Relaxed structures from a DFT study of interstitial O at the coincidence interface of C54 TiSi2(001) with Ti-terminated TiN(111)

They can include metastable forms and reference structures, such as a clean host or a free molecule. Learned potentials proposed many of the starting structures, and made any amorphous part.

A periodic cell (N57OSi84Ti118), relaxed in r2SCAN with the first 59 atoms held:
260
Lattice="11.873 4.1324 0 2.3153 12.3972 0 -0.4881 -0.3071 22.7451" pbc="T T T"
N 1.489 0.721 18.71
N 5.993 2.881 18.668
N 3.136 3.07 18.7
N 7.623 5.269 18.695
N 4.684 5.479 18.718
N 9.222 7.666 18.739
N 3.45 8.088 18.72
N 10.833 10.036 18.676
N 7.937 10.29 18.726
N 2.166 10.709 18.737
N 12.441 12.46 18.709
N 9.554 12.662 18.678
N 6.671 12.865 18.701
N 11.152 15.067 18.676
N 10.489 5.062 18.759
N 1.853 5.725 18.753
N 12.097 7.457 18.769
N 6.315 7.886 18.763
N 5.061 10.464 18.775
Ti 6.109 4.567 19.762
Ti 10.93 11.698 19.77
Ti 0.026 -0.016 19.913
Ti 4.564 2.109 19.883
Ti 1.655 2.391 19.912
Ti 8.968 4.285 19.94
Ti 7.717 6.919 19.888
Ti 4.81 7.104 19.927
Ti 12.232 9.164 19.925
Ti 9.324 9.356 19.869
Ti 3.497 9.743 19.923
Ti 8.077 11.992 19.931
Ti 5.141 12.143 19.874
Ti 12.467 14.15 19.894
Ti 9.672 14.332 19.906
Ti 3.227 4.673 19.955
Ti 10.572 6.721 20.025
Ti 1.941 7.447 19.95
Ti 6.492 9.552 20.028
Si 1.203 1.204 22.134
Si 3.486 2.709 22.093
Si 8.522 5.519 22.101
Si 6.182 6.657 22.086
Si 1.659 9.376 22.079
Si 10.833 9.557 22.088
Si 8.543 10.79 22.101
Si 3.856 11.013 22.117
Si 8.488 13.602 22.071
Si 10.798 15.091 22.109
Si 3.765 5.577 22.229
Si 1.316 6.602 22.236
Ti 6.071 3.892 22.257
Ti 1.279 3.96 22.319
Ti 10.782 3.991 22.339
Ti 3.899 8.213 22.34
Ti 8.494 8.15 22.325
Ti 6.212 12.269 22.303
Ti 10.915 12.4 22.256
Si 10.831 6.714 22.496
Si 6.184 9.599 22.482
Ti 5.441 2.282 1.521
Ti 12.575 14.676 1.527
Si 3.1 3.696 1.623
Si 7.88 3.683 1.583
Si 5.388 5.025 1.603
Ti 7.825 6.408 1.616
Si 3.054 9.134 1.633
Ti 10.203 10.544 1.599
Si 3.084 11.923 1.618
Si 7.865 11.896 1.644
Si 12.627 11.937 1.593
Si 5.369 13.297 1.596
Si 10.134 13.285 1.58
Ti 0.729 2.257 1.718
Si 10.152 5.059 1.687
Ti 3.071 6.41 1.678
Si 5.503 7.794 1.695
Si 10.194 7.805 1.722
Si 7.828 9.145 1.714
Si 12.522 9.151 1.686
Ti 5.413 10.568 1.7
Si 5.528 3.663 3.73
Si 10.259 11.964 3.735
Si 7.768 13.308 3.721
Si 12.528 13.315 3.731
Ti 10.184 14.687 3.741
Si 0.694 0.866 3.819
Ti 3.103 2.29 3.751
Si 0.759 3.686 3.8
Si 10.278 3.668 3.753
Si 3.07 5.023 3.785
Si 7.815 5.004 3.778
Ti 5.481 6.388 3.786
Ti 10.23 6.407 3.83
Si 3.132 7.808 3.775
Si 7.885 7.785 3.807
Si 5.447 9.155 3.796
Si 10.196 9.184 3.789
Ti 3.079 10.551 3.774
Ti 7.845 10.559 3.794
Ti 12.596 10.577 3.771
Si 5.486 11.976 3.792
Si 4.371 1.661 5.859
Si 1.903 2.958 5.906
Si 6.657 2.991 5.909
Ti 4.313 4.37 5.9
Ti 9.074 4.371 5.927
Si 6.735 5.733 5.93
Si 1.953 5.767 5.892
Si 4.26 7.108 5.885
Ti 1.906 8.523 5.865
Ti 6.669 8.478 5.917
Ti 11.419 8.505 5.904
Si 4.311 9.894 5.895
Si 9.07 9.873 5.902
Si 6.625 11.24 5.892
Si 11.372 11.261 5.885
Ti 4.275 12.639 5.934
Ti 9.027 12.652 5.85
Si 11.437 14.053 5.891
Si 13.739 15.415 5.915
Si 11.49 5.758 5.959
Si 9.006 7.094 5.955
Ti 1.961 4.371 8.011
Si 4.35 5.787 8.039
Si 1.881 7.148 7.983
Si 11.395 7.157 8.046
Ti 4.363 8.502 7.992
Si 1.898 9.914 7.96
Si 6.75 9.903 8.006
Si 11.469 9.916 8.011
Si 4.286 11.23 8.046
Si 9.073 11.259 7.958
Ti 6.643 12.67 7.964
Si 9.097 14.006 7.994
Si 2.004 1.637 8.093
Si 4.29 3.003 8.059
Ti 6.674 4.371 8.145
Ti 11.494 4.376 8.149
Si 9.134 5.761 8.092
Si 6.678 7.085 8.071
Ti 9.084 8.524 8.095
Ti 11.417 12.655 8.051
Si 11.348 15.377 8.093
Si 7.919 12.003 9.919
Si 0.817 5.105 10.047
Si 3.185 9.379 9.956
Ti 5.628 2.338 10.099
Ti 0.659 2.38 10.136
Ti 3.087 6.576 10.085
Ti 5.585 10.633 10.11
Ti 10.252 10.587 10.118
Ti 12.732 14.832 10.14
Ti 7.932 6.356 10.172
Si 5.799 7.988 10.186
Si 3.05 3.533 10.298
Si 7.915 3.648 10.319
Si 5.214 5.187 10.342
Si 10.262 7.973 10.342
Si 10.244 13.224 10.327
Si 5.692 13.343 10.315
Si 10.286 5.09 10.373
Si 7.938 9.28 10.354
Si 3.403 11.997 10.352
Si 12.488 12.131 10.365
O 3.361 8.081 11.414
Ti 4.859 7.081 12.415
Ti 12.117 9.065 12.449
Ti 3.531 9.84 12.443
Ti 8.058 11.916 12.402
Ti 4.447 2.141 12.517
Ti 9.009 4.334 12.526
Ti 3.276 4.769 12.518
Ti 10.579 6.669 12.501
Ti 6.427 9.489 12.519
Ti 5.129 12.134 12.527
Ti 9.683 14.377 12.494
Ti -0.077 0.016 12.564
Ti 1.644 2.377 12.573
Ti 6.192 4.512 12.555
Ti 1.903 7.372 12.572
Ti 9.33 9.301 12.571
Ti 10.92 11.73 12.575
Ti 12.533 14.071 12.647
Ti 7.708 6.951 12.677
N 2.984 1.407 13.73
N 0.112 1.657 13.736
N 4.617 3.817 13.694
N 1.717 4.055 13.672
N 6.21 6.194 13.732
N 3.332 6.431 13.71
N 10.701 8.355 13.737
N 4.924 8.802 13.685
N 2.082 9.035 13.724
N 12.301 10.739 13.7
N 9.417 10.99 13.707
N 6.551 11.195 13.675
N 3.651 11.442 13.739
N 11.023 13.387 13.747
N 8.166 13.593 13.673
N 7.515 3.592 13.753
N 9.1 5.997 13.762
N 7.822 8.613 13.761
N 12.668 15.765 13.758
Ti 5.971 2.873 14.914
Ti 3.1 3.092 14.942
Ti 4.728 5.486 14.93
Ti 1.812 5.686 14.93
Ti 12.097 7.442 14.939
Ti 3.443 8.09 14.927
Ti 10.832 10.056 14.93
Ti 7.923 10.264 14.937
Ti 5.053 10.488 14.928
Ti 9.542 12.659 14.917
Ti 6.672 12.865 14.908
Ti 1.486 0.694 14.95
Ti 10.475 5.052 14.964
Ti 7.594 5.263 14.964
Ti 9.216 7.672 14.981
Ti 6.324 7.867 14.969
Ti 2.185 10.698 14.966
Ti 12.427 12.427 14.962
Ti 11.168 15.052 14.962
N -0.012 -0.017 16.237
N 4.481 2.141 16.196
N 1.603 2.376 16.226
N 8.991 4.332 16.231
N 6.092 4.54 16.209
N 3.21 4.762 16.207
N 10.604 6.716 16.237
N 7.716 6.939 16.24
N 4.821 7.152 16.223
N 1.952 7.367 16.216
N 12.208 9.106 16.222
N 9.316 9.322 16.229
N 6.435 9.54 16.227
N 3.57 9.757 16.226
N 10.927 11.714 16.212
N 8.045 11.934 16.206
N 5.182 12.146 16.216
N 12.562 14.114 16.227
N 9.666 14.322 16.203
Ti 2.982 1.424 17.485
Ti 0.113 1.658 17.528
Ti 7.488 3.605 17.466
Ti 4.589 3.824 17.466
Ti 1.722 4.045 17.516
Ti 9.102 5.995 17.52
Ti 6.203 6.218 17.487
Ti 3.337 6.421 17.503
Ti 10.723 8.384 17.509
Ti 7.811 8.6 17.529
Ti 4.948 8.827 17.527
Ti 2.057 9.039 17.498
Ti 12.333 10.776 17.48
Ti 9.434 10.98 17.463
Ti 6.557 11.202 17.508
Ti 3.681 11.431 17.498
Ti 11.059 13.39 17.471
Ti 8.181 13.602 17.473
Ti 12.683 15.787 17.52

A periodic cell (N57OSi84Ti118), relaxed in r2SCAN with the first 59 atoms held:
260
Lattice="11.873 4.1324 0 2.3153 12.3972 0 -0.4881 -0.3071 22.7451" pbc="T T T"
N 1.489 0.721 18.71
N 5.993 2.881 18.668
N 3.136 3.07 18.7
N 7.623 5.269 18.695
N 4.684 5.479 18.718
N 9.222 7.666 18.739
N 3.45 8.088 18.72
N 10.833 10.036 18.676
N 7.937 10.29 18.726
N 2.166 10.709 18.737
N 12.441 12.46 18.709
N 9.554 12.662 18.678
N 6.671 12.865 18.701
N 11.152 15.067 18.676
N 10.489 5.062 18.759
N 1.853 5.725 18.753
N 12.097 7.457 18.769
N 6.315 7.886 18.763
N 5.061 10.464 18.775
Ti 6.109 4.567 19.762
Ti 10.93 11.698 19.77
Ti 0.026 -0.016 19.913
Ti 4.564 2.109 19.883
Ti 1.655 2.391 19.912
Ti 8.968 4.285 19.94
Ti 7.717 6.919 19.888
Ti 4.81 7.104 19.927
Ti 12.232 9.164 19.925
Ti 9.324 9.356 19.869
Ti 3.497 9.743 19.923
Ti 8.077 11.992 19.931
Ti 5.141 12.143 19.874
Ti 12.467 14.15 19.894
Ti 9.672 14.332 19.906
Ti 3.227 4.673 19.955
Ti 10.572 6.721 20.025
Ti 1.941 7.447 19.95
Ti 6.492 9.552 20.028
Si 1.203 1.204 22.134
Si 3.486 2.709 22.093
Si 8.522 5.519 22.101
Si 6.182 6.657 22.086
Si 1.659 9.376 22.079
Si 10.833 9.557 22.088
Si 8.543 10.79 22.101
Si 3.856 11.013 22.117
Si 8.488 13.602 22.071
Si 10.798 15.091 22.109
Si 3.765 5.577 22.229
Si 1.316 6.602 22.236
Ti 6.071 3.892 22.257
Ti 1.279 3.96 22.319
Ti 10.782 3.991 22.339
Ti 3.899 8.213 22.34
Ti 8.494 8.15 22.325
Ti 6.212 12.269 22.303
Ti 10.915 12.4 22.256
Si 10.831 6.714 22.496
Si 6.184 9.599 22.482
Ti 5.424 2.256 1.521
Ti 12.558 14.649 1.53
Si 3.081 3.666 1.626
Si 7.862 3.654 1.588
Si 5.369 4.999 1.605
Ti 7.805 6.378 1.616
Si 3.036 9.103 1.638
Ti 10.185 10.516 1.595
Si 3.067 11.89 1.62
Si 7.85 11.868 1.642
Si 12.611 11.912 1.594
Si 5.353 13.268 1.592
Si 10.116 13.259 1.576
Ti 0.71 2.224 1.713
Si 10.132 5.023 1.687
Ti 3.052 6.383 1.683
Si 5.483 7.764 1.7
Si 10.172 7.771 1.717
Si 7.807 9.113 1.71
Si 12.504 9.121 1.679
Ti 5.395 10.537 1.698
Si 5.497 3.63 3.737
Si 10.231 11.929 3.727
Si 7.737 13.275 3.72
Si 12.501 13.276 3.738
Ti 10.154 14.65 3.744
Si 0.659 0.827 3.808
Ti 3.074 2.25 3.752
Si 0.731 3.648 3.785
Si 10.251 3.63 3.767
Si 3.044 4.984 3.788
Si 7.778 4.966 3.783
Ti 5.448 6.354 3.793
Ti 10.195 6.372 3.823
Si 7.849 7.748 3.803
Si 3.094 7.774 3.791
Si 5.412 9.12 3.798
Si 10.169 9.148 3.771
Ti 3.046 10.518 3.781
Ti 7.814 10.524 3.788
Ti 12.566 10.538 3.765
Si 5.457 11.937 3.786
Ti 8.995 12.598 5.835
Si 4.332 1.604 5.871
Si 1.85 2.885 5.897
Si 6.616 2.936 5.912
Ti 4.261 4.304 5.918
Ti 9.029 4.313 5.937
Si 1.904 5.708 5.882
Si 6.685 5.683 5.945
Si 11.441 5.693 5.946
Si 8.958 7.031 5.942
Si 4.221 7.055 5.901
Ti 6.621 8.42 5.915
Ti 11.373 8.442 5.878
Ti 1.867 8.48 5.898
Si 4.271 9.84 5.9
Si 9.02 9.786 5.87
Si 6.59 11.191 5.887
Si 11.341 11.216 5.872
Ti 4.233 12.576 5.913
Si 11.408 14.001 5.895
Si 13.689 15.34 5.948
Si 9.082 11.162 7.89
Si 1.957 1.573 8.047
Ti 1.911 4.29 7.989
Si 1.831 7.057 7.98
Si 11.313 7.095 8.01
Ti 4.26 8.449 8.009
Si 6.691 9.842 7.994
Si 11.4 9.84 7.971
Si 4.279 11.185 8.029
Ti 6.628 12.601 7.983
Si 9.076 13.935 7.98
Si 4.232 2.92 8.096
Si 4.274 5.731 8.054
Si 9.055 5.711 8.099
Si 6.56 7.05 8.087
Ti 9 8.445 8.078
Si 1.949 9.838 8.085
Ti 11.401 12.588 8.061
Si 11.329 15.31 8.098
Ti 6.631 4.314 8.151
Ti 11.428 4.323 8.15
Si 8.03 11.795 9.861
Si 12.502 9.033 9.962
Ti 0.583 2.214 10.118
Ti 5.663 2.308 10.088
Ti 2.896 6.282 10.097
Ti 10.223 10.499 10.102
Ti 5.562 10.569 10.104
Ti 7.754 6.257 10.179
Si 5.514 7.924 10.199
Si 3.053 8.871 10.237
Ti 12.668 14.816 10.186
Si 2.949 3.521 10.314
Si 7.928 3.58 10.321
Si 10.128 5.093 10.345
Si 10.097 7.862 10.336
Si 3.275 11.615 10.285
Si 10.218 13.153 10.337
Si 5.136 5.143 10.364
Si 7.856 9.123 10.353
Si 12.501 12.026 10.362
Si 6.172 13.058 10.466
O 1.299 0.779 11.322
Ti 12.169 9.112 12.412
Ti 8.063 11.957 12.391
Ti 4.464 2.159 12.529
Ti 8.994 4.331 12.541
Ti 6.201 4.518 12.546
Ti 3.288 4.792 12.526
Ti 10.55 6.692 12.525
Ti 4.849 7.085 12.48
Ti 1.986 7.423 12.512
Ti 6.43 9.502 12.526
Ti 3.556 9.844 12.492
Ti 5.121 12.152 12.539
Ti 9.701 14.379 12.497
Ti -0.107 0.006 12.561
Ti 1.635 2.398 12.587
Ti 9.336 9.315 12.569
Ti 10.947 11.738 12.558
Ti 7.73 6.968 12.666
Ti 12.544 14.086 12.671
N 2.979 1.417 13.726
N 0.101 1.666 13.738
N 4.626 3.831 13.704
N 1.724 4.078 13.666
N 6.221 6.206 13.731
N 3.341 6.445 13.72
N 10.721 8.38 13.718
N 4.937 8.806 13.687
N 2.097 9.047 13.725
N 12.348 10.777 13.677
N 9.431 11.003 13.691
N 6.568 11.206 13.677
N 3.64 11.458 13.74
N 11.036 13.389 13.747
N 8.174 13.601 13.68
N 7.51 3.597 13.762
N 9.1 5.999 13.769
N 7.827 8.63 13.762
N 12.655 15.773 13.786
Ti 5.976 2.877 14.917
Ti 3.104 3.11 14.947
Ti 4.73 5.492 14.938
Ti 1.835 5.697 14.911
Ti 12.103 7.468 14.937
Ti 3.452 8.108 14.937
Ti 10.843 10.06 14.913
Ti 7.936 10.28 14.929
Ti 5.06 10.485 14.926
Ti 9.553 12.66 14.913
Ti 6.669 12.877 14.915
Ti 1.479 0.707 14.961
Ti 10.47 5.059 14.974
Ti 7.601 5.273 14.967
Ti 9.217 7.684 14.98
Ti 6.322 7.888 14.967
Ti 2.192 10.698 14.972
Ti 12.453 12.441 14.954
Ti 11.168 15.053 14.972
N -0.013 -0.011 16.242
N 4.482 2.145 16.198
N 1.603 2.381 16.224
N 8.988 4.337 16.235
N 6.094 4.546 16.209
N 3.213 4.772 16.211
N 10.608 6.725 16.234
N 7.72 6.947 16.238
N 4.829 7.159 16.226
N 1.96 7.376 16.217
N 12.216 9.12 16.213
N 9.329 9.334 16.222
N 6.442 9.547 16.229
N 3.574 9.763 16.234
N 10.938 11.719 16.202
N 8.048 11.94 16.203
N 5.182 12.152 16.215
N 12.563 14.114 16.233
N 9.666 14.323 16.208
Ti 2.983 1.427 17.488
Ti 0.114 1.662 17.53
Ti 7.488 3.607 17.469
Ti 4.589 3.823 17.468
Ti 1.723 4.047 17.514
Ti 9.104 5.999 17.523
Ti 6.206 6.221 17.49
Ti 3.338 6.424 17.503
Ti 10.725 8.387 17.505
Ti 7.816 8.604 17.528
Ti 4.95 8.831 17.53
Ti 2.058 9.043 17.503
Ti 12.334 10.778 17.474
Ti 9.437 10.983 17.462
Ti 6.559 11.205 17.508
Ti 3.683 11.435 17.498
Ti 11.059 13.391 17.475
Ti 8.182 13.603 17.472
Ti 12.684 15.789 17.52

A periodic cell (N57OSi84Ti118), relaxed in r2SCAN with the first 59 atoms held:
260
Lattice="11.873 4.1324 0 2.3153 12.3972 0 -0.4881 -0.3071 22.7451" pbc="T T T"
N 1.489 0.721 18.71
N 5.993 2.881 18.668
N 3.136 3.07 18.7
N 7.623 5.269 18.695
N 4.684 5.479 18.718
N 9.222 7.666 18.739
N 3.45 8.088 18.72
N 10.833 10.036 18.676
N 7.937 10.29 18.726
N 2.166 10.709 18.737
N 12.441 12.46 18.709
N 9.554 12.662 18.678
N 6.671 12.865 18.701
N 11.152 15.067 18.676
N 10.489 5.062 18.759
N 1.853 5.725 18.753
N 12.097 7.457 18.769
N 6.315 7.886 18.763
N 5.061 10.464 18.775
Ti 6.109 4.567 19.762
Ti 10.93 11.698 19.77
Ti 0.026 -0.016 19.913
Ti 4.564 2.109 19.883
Ti 1.655 2.391 19.912
Ti 8.968 4.285 19.94
Ti 7.717 6.919 19.888
Ti 4.81 7.104 19.927
Ti 12.232 9.164 19.925
Ti 9.324 9.356 19.869
Ti 3.497 9.743 19.923
Ti 8.077 11.992 19.931
Ti 5.141 12.143 19.874
Ti 12.467 14.15 19.894
Ti 9.672 14.332 19.906
Ti 3.227 4.673 19.955
Ti 10.572 6.721 20.025
Ti 1.941 7.447 19.95
Ti 6.492 9.552 20.028
Si 1.203 1.204 22.134
Si 3.486 2.709 22.093
Si 8.522 5.519 22.101
Si 6.182 6.657 22.086
Si 1.659 9.376 22.079
Si 10.833 9.557 22.088
Si 8.543 10.79 22.101
Si 3.856 11.013 22.117
Si 8.488 13.602 22.071
Si 10.798 15.091 22.109
Si 3.765 5.577 22.229
Si 1.316 6.602 22.236
Ti 6.071 3.892 22.257
Ti 1.279 3.96 22.319
Ti 10.782 3.991 22.339
Ti 3.899 8.213 22.34
Ti 8.494 8.15 22.325
Ti 6.212 12.269 22.303
Ti 10.915 12.4 22.256
Si 10.831 6.714 22.496
Si 6.184 9.599 22.482
Ti 5.42 2.257 1.518
Ti 12.556 14.646 1.525
Si 3.078 3.668 1.623
Si 7.859 3.655 1.585
Si 5.367 5.001 1.6
Ti 7.803 6.38 1.612
Si 3.031 9.102 1.635
Ti 10.181 10.515 1.591
Si 3.063 11.889 1.621
Si 7.845 11.864 1.642
Si 12.608 11.909 1.594
Si 5.35 13.266 1.59
Si 10.112 13.259 1.571
Ti 0.708 2.223 1.713
Si 10.128 5.025 1.679
Ti 3.049 6.383 1.679
Si 5.481 7.764 1.698
Si 10.171 7.774 1.716
Si 7.805 9.115 1.711
Si 12.499 9.121 1.676
Ti 5.391 10.538 1.7
Ti 3.063 2.252 3.743
Si 5.484 3.63 3.729
Si 10.246 3.629 3.748
Si 10.215 11.93 3.716
Si 7.728 13.274 3.708
Si 12.496 13.276 3.73
Ti 10.149 14.65 3.735
Si 0.661 0.825 3.811
Si 0.727 3.648 3.783
Si 3.035 4.986 3.782
Si 7.769 4.971 3.768
Ti 5.436 6.356 3.787
Ti 10.192 6.372 3.814
Si 7.836 7.746 3.8
Si 3.087 7.774 3.788
Si 5.397 9.118 3.8
Si 10.154 9.153 3.771
Ti 3.039 10.513 3.78
Ti 7.799 10.524 3.793
Ti 12.558 10.538 3.765
Si 5.443 11.938 3.794
Si 4.324 1.599 5.848
Si 11.322 11.234 5.849
Ti 8.971 12.582 5.826
Si 1.847 2.9 5.891
Si 6.608 2.933 5.891
Ti 4.261 4.32 5.908
Ti 9.018 4.306 5.905
Si 1.895 5.705 5.886
Si 6.67 5.698 5.943
Si 11.433 5.698 5.936
Si 8.955 7.034 5.925
Si 4.212 7.063 5.897
Ti 6.61 8.427 5.916
Ti 11.359 8.441 5.865
Ti 1.853 8.474 5.891
Si 4.266 9.84 5.916
Si 9.007 9.797 5.887
Si 6.564 11.185 5.894
Ti 4.226 12.589 5.939
Si 11.39 13.987 5.885
Si 13.674 15.352 5.917
Si 11.313 9.87 7.908
Si 8.987 11.184 7.928
Si 9.045 13.927 7.942
Si 4.246 2.898 8.02
Ti 1.894 4.297 7.994
Si 9.068 5.69 8.036
Si 1.796 7.05 7.986
Si 11.313 7.103 8.001
Ti 4.2 8.441 8.049
Si 6.636 9.836 8.03
Si 1.904 9.883 8.038
Ti 6.576 12.62 7.971
Si 1.943 1.594 8.106
Ti 6.617 4.294 8.113
Ti 11.414 4.325 8.129
Si 4.302 5.746 8.061
Si 6.558 7.043 8.057
Ti 8.957 8.433 8.083
Si 4.191 11.177 8.062
Ti 11.359 12.583 8.058
Si 11.295 15.314 8.066
Si 12.364 9.143 9.875
Si 7.879 11.895 9.903
Ti 5.636 2.145 10.067
Ti 0.507 2.234 10.112
Ti 7.8 6.239 10.111
Ti 2.921 6.349 10.121
Ti 10.16 10.497 10.092
Ti 5.546 10.668 10.114
Si 4.644 4.454 10.191
Si 2.697 9.023 10.18
Ti 12.537 14.752 10.158
Si 7.859 3.555 10.29
Si 10.066 7.878 10.341
Si 7.809 9.192 10.344
Si 3.307 11.903 10.322
Si 10.156 13.091 10.348
Si 5.616 13.351 10.315
Si 10.189 4.987 10.352
Si 4.915 8.255 10.439
Si 12.429 11.91 10.374
Si 2.417 3.698 10.516
O 6.371 6.301 11.365
Ti 6.177 4.58 12.428
Ti 12.203 9.095 12.378
Ti 8.092 11.944 12.391
Ti 4.45 2.177 12.504
Ti 8.992 4.316 12.526
Ti 10.564 6.664 12.5
Ti 6.418 9.532 12.541
Ti 3.573 9.834 12.465
Ti 5.129 12.154 12.53
Ti 9.693 14.379 12.486
Ti -0.091 0.017 12.556
Ti 1.62 2.384 12.589
Ti 3.273 4.803 12.593
Ti 4.877 7.096 12.595
Ti 1.987 7.41 12.555
Ti 9.334 9.302 12.575
Ti 10.949 11.735 12.56
Ti 7.707 6.974 12.684
Ti 12.566 14.076 12.662
N 2.987 1.418 13.723
N 0.104 1.658 13.737
N 7.488 3.611 13.726
N 4.633 3.826 13.701
N 1.721 4.059 13.712
N 10.729 8.372 13.7
N 4.943 8.813 13.73
N 2.113 9.049 13.729
N 12.346 10.767 13.683
N 9.438 10.994 13.695
N 6.564 11.219 13.67
N 3.654 11.453 13.727
N 11.039 13.394 13.733
N 8.171 13.611 13.662
N 9.097 5.995 13.758
N 6.232 6.201 13.838
N 3.337 6.448 13.764
N 7.829 8.631 13.778
N 12.664 15.771 13.755
Ti 5.976 2.885 14.896
Ti 3.101 3.081 14.95
Ti 1.832 5.698 14.935
Ti 12.09 7.453 14.934
Ti 10.848 10.057 14.911
Ti 7.936 10.286 14.933
Ti 5.059 10.49 14.932
Ti 9.554 12.666 14.908
Ti 6.679 12.877 14.904
Ti 1.489 0.705 14.951
Ti 10.476 5.052 14.963
Ti 7.614 5.256 14.973
Ti 4.718 5.48 14.972
Ti 9.223 7.677 14.976
Ti 6.339 7.905 15.002
Ti 3.45 8.107 14.961
Ti 2.197 10.704 14.962
Ti 12.453 12.449 14.952
Ti 11.175 15.049 14.958
N -0.009 -0.013 16.238
N 4.488 2.146 16.194
N 1.601 2.377 16.226
N 8.992 4.332 16.231
N 6.099 4.539 16.212
N 3.211 4.763 16.221
N 10.608 6.721 16.236
N 7.728 6.943 16.243
N 4.828 7.161 16.242
N 1.956 7.374 16.226
N 12.211 9.114 16.216
N 9.331 9.331 16.218
N 6.444 9.556 16.24
N 3.573 9.77 16.238
N 10.937 11.718 16.198
N 8.053 11.942 16.203
N 5.185 12.155 16.215
N 12.563 14.12 16.226
N 9.669 14.327 16.195
Ti 2.984 1.426 17.488
Ti 0.115 1.659 17.528
Ti 7.489 3.605 17.466
Ti 4.593 3.821 17.473
Ti 1.724 4.046 17.514
Ti 9.106 5.999 17.524
Ti 6.208 6.22 17.491
Ti 3.337 6.425 17.517
Ti 10.727 8.387 17.511
Ti 7.819 8.605 17.532
Ti 4.951 8.832 17.539
Ti 2.054 9.045 17.503
Ti 12.332 10.78 17.477
Ti 9.438 10.985 17.462
Ti 6.561 11.206 17.509
Ti 3.682 11.437 17.501
Ti 11.058 13.392 17.471
Ti 8.184 13.603 17.467
Ti 12.682 15.79 17.517
